Relaxed point defects in Cs8As21Sb3Mg32 (P4mm)

Each is one defect in a periodic cell, named by the atoms that it adds and removes. Nearby atoms may have rearranged, and its site needn't be the most stable one. Unless it was free, the lattice is the bulk crystal's, which may come from another functional.

One Sb vacancy (As42Cs16Mg64Sb5, charge +3), relaxed in r2SCAN:
127
Lattice="0 12.7469 -10.9324 12.7469 0 -10.9324 -12.7469 0 -10.9324" pbc="T T T"
Mg -1.627 11.162 -28.99
Mg 1.503 11.158 -29.05
As 0.009 9.569 -27.314
As -3.197 12.745 -27.271
Mg 1.583 7.94 -25.632
Mg -1.602 7.958 -25.608
Mg -1.648 11.112 -25.644
Mg 1.61 11.072 -25.622
Mg -4.794 11.151 -25.565
Mg 4.798 11.158 -25.392
As -0.002 6.369 -24.309
As -3.204 9.527 -24.284
As 3.18 9.506 -24.273
As -6.376 12.744 -24.209
As 6.372 12.744 -24.084
Cs -0.041 3.208 -21.865
Cs -3.228 6.331 -21.9
Cs 3.225 6.414 -21.899
Cs -6.375 9.355 -21.944
Cs 0.035 9.536 -21.864
Cs 6.373 9.469 -21.798
Cs 3.158 12.745 -21.758
Sb -0.001 6.371 -19.616
As -0.049 0.002 -19.415
As 3.238 3.134 -19.376
As -3.196 3.176 -19.376
As -6.374 6.324 -19.41
As 6.372 6.422 -19.409
As -9.507 9.615 -19.376
As -3.241 9.613 -19.377
As 3.195 9.572 -19.376
As 9.55 9.572 -19.378
Mg -1.627 1.584 -18.056
Mg 1.503 1.59 -18.118
Mg -7.963 4.742 -18.053
Mg -4.786 4.742 -18.052
Mg 4.782 4.864 -18.112
Mg 7.965 4.866 -18.113
Mg -7.965 7.881 -18.112
Mg -4.782 7.881 -18.113
Mg 4.784 8.004 -18.052
Mg 7.962 8.004 -18.053
Mg -1.507 11.158 -18.118
Mg 1.625 11.162 -18.056
Mg -4.756 1.617 -18.003
Mg -1.632 4.742 -18.046
Mg 1.627 4.747 -18.022
Mg -11.119 8 -18.022
Mg -1.628 7.999 -18.023
Mg 1.63 8.005 -18.046
Mg 11.115 8.006 -18.044
Mg 4.754 11.129 -18.002
Mg 7.99 11.13 -18.003
Mg 4.496 1.873 -17.605
Mg -8.249 10.872 -17.604
Mg -4.501 10.87 -17.606
As 0.009 3.176 -16.383
As -9.548 6.381 -16.386
As -3.2 6.381 -16.388
As 3.198 6.364 -16.388
As 9.546 6.364 -16.387
As -0.012 9.568 -16.383
As 3.223 0 -16.306
As 6.37 3.148 -16.311
As -6.374 3.177 -16.344
As -6.373 9.595 -16.31
As 6.372 9.567 -16.344
As -3.227 12.744 -16.308
As 3.194 12.745 -16.338
Mg -1.649 1.63 -14.714
Mg 1.61 1.671 -14.689
Mg -11.149 4.783 -14.676
Mg -7.961 4.77 -14.702
Mg -4.789 4.77 -14.704
Mg -1.602 4.783 -14.675
Mg 1.583 4.802 -14.703
Mg 4.753 4.81 -14.669
Mg 7.988 4.809 -14.671
Mg 11.159 4.8 -14.7
Mg -7.992 7.931 -14.669
Mg -4.758 7.931 -14.669
Mg -1.586 7.94 -14.702
Mg 1.598 7.958 -14.675
Mg 4.786 7.972 -14.704
Mg 7.957 7.971 -14.702
Mg -1.615 11.071 -14.69
Mg 1.644 11.111 -14.714
Mg -7.957 1.59 -14.634
Mg -4.793 1.59 -14.632
Mg 4.79 11.151 -14.632
Mg 4.796 1.582 -14.462
Mg 7.944 1.582 -14.464
Mg -4.802 11.157 -14.462
As -9.547 3.214 -13.351
As -6.373 6.371 -13.38
As -0.001 6.37 -13.376
As 6.37 6.369 -13.381
As -3.202 3.215 -13.35
As 3.177 3.236 -13.341
As 9.562 3.233 -13.344
As -3.183 9.504 -13.342
As 3.199 9.527 -13.35
Sb 0.015 0.004 -13.167
Sb -0.016 12.743 -13.165
Cs -6.373 3.391 -11.012
Cs 3.226 6.331 -10.966
Cs -3.226 6.417 -10.967
Cs -9.619 0.001 -10.935
Cs -3.132 0.001 -10.936
Cs 0.04 3.21 -10.932
Cs 6.373 3.275 -10.868
Cs -0.039 9.536 -10.932
Cs 9.586 -0.001 -10.828
Sb -0.001 6.371 -8.68
Sb 6.369 0 -8.647
As 0.047 0 -8.481
As -3.24 3.135 -8.446
As 3.195 3.175 -8.446
Mg -1.504 1.591 -7.187
Mg 1.626 1.585 -7.125
Mg 4.754 1.618 -7.07
Mg -1.628 4.747 -7.089
Mg 1.632 4.742 -7.111
Mg -4.499 1.875 -6.675
As -0.012 3.175 -5.45
Mg 1.644 1.63 -3.78
Mg -1.614 1.668 -3.76

One Mg vacancy (As42Cs16Mg63Sb6, charge -2), relaxed in r2SCAN:
127
Lattice="0 12.7469 -10.9324 12.7469 0 -10.9324 -12.7469 0 -10.9324" pbc="T T T"
As 0 12.725 -30.33
Mg -1.586 11.154 -29.005
Mg 1.596 11.171 -28.984
As -0.001 9.567 -27.284
As -3.207 12.726 -27.309
Mg -1.603 7.964 -25.61
Mg 1.594 7.979 -25.599
Mg -4.791 11.147 -25.631
Mg -1.628 11.13 -25.629
Mg 1.653 11.184 -25.644
Mg 4.797 11.163 -25.626
As -0.004 6.376 -24.296
As -3.213 9.54 -24.299
As 3.212 9.552 -24.307
As -6.373 12.739 -24.296
As 6.413 12.705 -24.295
Cs -3.239 6.357 -21.873
Cs -6.408 9.472 -21.9
Cs 6.376 9.491 -21.907
Cs 9.546 12.74 -21.864
Cs 0.018 3.191 -21.8
Cs 3.248 6.359 -21.849
Cs 0.02 9.557 -21.831
Cs -9.567 12.735 -21.829
Sb 0.035 6.342 -19.537
As -3.21 3.187 -19.39
As -6.382 6.372 -19.382
As 6.396 6.372 -19.404
As -9.566 9.561 -19.364
As -3.18 9.552 -19.385
As 3.184 9.582 -19.391
As 9.565 9.556 -19.377
As 3.15 3.217 -19.309
Mg -1.593 1.586 -18.079
Mg -7.963 4.783 -18.056
Mg -4.775 4.792 -18.058
Mg 7.953 4.773 -18.054
Mg -7.961 7.973 -18.067
Mg -4.767 7.955 -18.063
Mg 4.784 7.967 -18.076
Mg 7.968 7.961 -18.072
Mg -4.751 11.12 -18.058
Mg -1.58 11.142 -18.065
Mg 1.577 11.148 -18.061
Mg -4.752 1.628 -18.027
Mg 1.555 1.593 -18.028
Mg 4.727 1.643 -17.99
Mg -1.628 4.719 -17.993
Mg 4.776 4.812 -18.035
Mg -11.122 8.005 -18.008
Mg -1.614 7.985 -18.003
Mg 1.66 7.998 -17.988
Mg 11.119 7.999 -18.007
Mg -8.014 11.143 -18.012
Mg 4.744 11.123 -18.027
Mg 7.998 11.119 -18.026
Mg 1.627 4.747 -17.785
As 3.187 0.009 -16.354
As -0.085 3.11 -16.414
As -6.368 3.188 -16.36
As 6.365 3.187 -16.365
As -9.553 6.376 -16.353
As -3.187 6.378 -16.372
As 3.273 6.446 -16.417
As 9.55 6.373 -16.358
As -6.376 9.554 -16.389
As -0.01 9.552 -16.37
As 6.392 9.573 -16.381
As 3.185 12.736 -16.353
Mg -1.636 1.63 -14.776
Mg 4.789 7.955 -14.762
Mg -7.951 1.586 -14.681
Mg -4.773 1.602 -14.659
Mg 7.939 1.589 -14.694
Mg -11.149 4.789 -14.666
Mg -7.937 4.781 -14.696
Mg -4.706 4.802 -14.704
Mg 7.884 4.767 -14.698
Mg 11.128 4.792 -14.668
Mg -7.953 7.966 -14.694
Mg -4.77 7.966 -14.724
Mg 7.945 7.951 -14.684
Mg 1.615 11.014 -14.721
Mg -4.79 11.149 -14.707
Mg -1.644 11.093 -14.743
Mg 4.777 11.127 -14.659
Mg 4.781 1.598 -14.558
Mg 1.62 1.929 -14.639
Mg -1.355 4.769 -14.608
Mg 4.56 4.797 -14.631
Mg 1.619 7.689 -14.604
Mg -1.588 7.947 -14.568
As -9.532 3.203 -13.37
As -3.168 3.201 -13.381
As 9.521 3.206 -13.378
As -6.352 6.372 -13.391
As 6.337 6.377 -13.389
As 3.21 9.487 -13.38
As -3.244 9.574 -13.376
Sb 0.007 0.046 -13.169
As 3.312 3.127 -13.178
As -0.09 6.454 -13.182
Sb 0 12.723 -13.17
Cs 0.079 3.27 -10.995
Cs 6.36 3.261 -10.974
Cs 3.181 6.305 -11.037
Cs -3.211 6.372 -10.987
Cs -3.177 0.032 -10.923
Cs 3.195 0.037 -10.938
Cs -6.355 3.274 -10.95
Cs 0.005 9.514 -10.936
Sb -6.388 0.014 -8.674
Sb 6.37 0.002 -8.672
Sb 0.001 6.372 -8.64
As 0 0.006 -8.446
As -3.185 3.189 -8.436
As 3.182 3.187 -8.414
Mg -4.769 1.639 -7.084
Mg -1.597 1.584 -7.138
Mg 1.586 1.584 -7.125
Mg 4.749 1.621 -7.076
Mg -1.632 4.748 -7.078
Mg 1.624 4.749 -7.064
As -3.187 0.002 -5.452
As -0.003 3.184 -5.417
Mg -1.644 1.628 -3.781
Mg 1.64 1.613 -3.781
